Relaxed structures from a DFT study of one Au atom on free-standing pristine graphene, at 6% biaxial tension

They can include metastable forms and reference structures, such as a clean host or a free molecule. Learned potentials proposed many of the starting structures, and made any amorphous part.

A slab (AuC72, net moment 1 μB), relaxed in r2SCAN+rVV10:
73
Lattice="15.6122 0 0 -7.8061 13.5206 0 0 0 14" pbc="T T F"
C 1.307 0.778 5.835
C 3.906 0.774 5.83
C 6.505 0.772 5.828
C 9.105 0.772 5.829
C 11.704 0.774 5.83
C 14.303 0.778 5.835
C -0.001 1.527 5.835
C 2.605 1.527 5.829
C 5.205 1.524 5.829
C 7.805 1.524 5.828
C 10.405 1.524 5.829
C 13.004 1.527 5.829
C -0.001 3.025 5.831
C 2.603 3.028 5.828
C 5.204 3.026 5.829
C 7.805 3.025 5.829
C 10.406 3.026 5.829
C 13.007 3.028 5.828
C -1.304 3.778 5.829
C 1.301 3.778 5.829
C 3.903 3.778 5.828
C 6.504 3.776 5.828
C 9.105 3.776 5.828
C 11.706 3.778 5.828
C -1.302 5.279 5.829
C 1.3 5.279 5.829
C 3.902 5.279 5.828
C 6.504 5.277 5.828
C 9.106 5.277 5.828
C 11.708 5.279 5.828
C -2.604 6.03 5.829
C -0.001 6.03 5.829
C 2.601 6.03 5.829
C 5.202 6.028 5.828
C 7.805 6.027 5.829
C 10.407 6.028 5.828
C -2.604 7.532 5.829
C -0.001 7.532 5.829
C 2.601 7.532 5.829
C 5.202 7.529 5.828
C 7.805 7.528 5.829
C 10.408 7.529 5.828
C -3.904 8.282 5.829
C -1.302 8.283 5.829
C 1.299 8.283 5.829
C 3.901 8.282 5.829
C 6.502 8.277 5.829
C 9.107 8.277 5.829
C -3.905 9.786 5.83
C -1.302 9.786 5.829
C 1.3 9.786 5.829
C 3.903 9.786 5.83
C 6.502 9.776 5.834
C 9.108 9.776 5.834
C -5.202 10.535 5.834
C -2.602 10.538 5.829
C -0.002 10.537 5.828
C 2.599 10.537 5.829
C 5.199 10.535 5.834
C -5.196 12.042 5.834
C -2.6 12.039 5.828
C -0.001 12.039 5.828
C 2.598 12.039 5.828
C 5.194 12.042 5.834
C -3.899 12.792 5.829
C -1.301 12.791 5.828
C 1.298 12.791 5.828
C 3.896 12.792 5.829
C 7.805 10.511 5.853
C 7.805 12.039 5.944
C -6.484 12.803 5.853
C 6.481 12.803 5.853
Au 7.806 12.035 8.172

A slab (AuC72, net moment 1 μB), relaxed in r2SCAN+rVV10:
73
Lattice="15.6122 0 0 -7.8061 13.5206 0 0 0 14" pbc="T T F"
C 3.917 0.744 5.829
C 6.514 0.746 5.828
C 9.113 0.746 5.829
C 11.711 0.744 5.829
C 2.619 1.494 5.834
C 5.215 1.497 5.828
C 7.814 1.497 5.829
C 10.412 1.497 5.829
C 13.009 1.494 5.835
C 2.613 3.001 5.834
C 5.213 2.999 5.829
C 7.814 2.999 5.829
C 10.414 2.999 5.83
C 13.015 3.001 5.835
C -1.295 3.76 5.835
C 1.31 3.76 5.835
C 3.91 3.75 5.831
C 6.513 3.751 5.829
C 9.115 3.751 5.829
C 11.717 3.75 5.831
C -1.295 5.259 5.829
C 1.31 5.259 5.829
C 3.911 5.255 5.829
C 6.513 5.253 5.829
C 9.115 5.253 5.829
C 11.717 5.255 5.83
C -2.596 6.007 5.829
C 0.008 6.008 5.83
C 2.611 6.007 5.828
C 5.211 6.004 5.829
C 7.814 6.004 5.829
C 10.416 6.004 5.829
C -2.595 7.508 5.829
C 0.008 7.509 5.829
C 2.61 7.508 5.828
C 5.211 7.507 5.829
C 7.814 7.506 5.829
C 10.416 7.507 5.829
C -3.895 8.258 5.829
C -1.294 8.259 5.829
C 1.308 8.259 5.829
C 3.91 8.258 5.828
C 6.512 8.258 5.829
C 9.115 8.258 5.829
C -3.894 9.759 5.828
C -1.293 9.76 5.829
C 1.308 9.76 5.829
C 3.91 9.759 5.828
C 6.511 9.759 5.829
C 9.116 9.759 5.829
C -5.194 10.508 5.828
C -2.593 10.51 5.829
C 0.007 10.511 5.829
C 2.608 10.51 5.829
C 5.209 10.508 5.828
C 7.814 10.512 5.83
C -5.192 12.009 5.829
C -2.592 12.012 5.829
C 0.008 12.013 5.829
C 2.608 12.012 5.829
C 5.207 12.009 5.829
C 7.814 12.009 5.834
C -6.49 12.758 5.834
C -3.892 12.762 5.829
C -1.292 12.764 5.829
C 1.307 12.764 5.829
C 3.907 12.762 5.83
C 6.505 12.758 5.835
C 1.331 0.733 5.853
C 14.296 0.733 5.854
C 0.007 1.497 5.944
C 0.008 3.026 5.854
Au 0.008 1.497 8.172
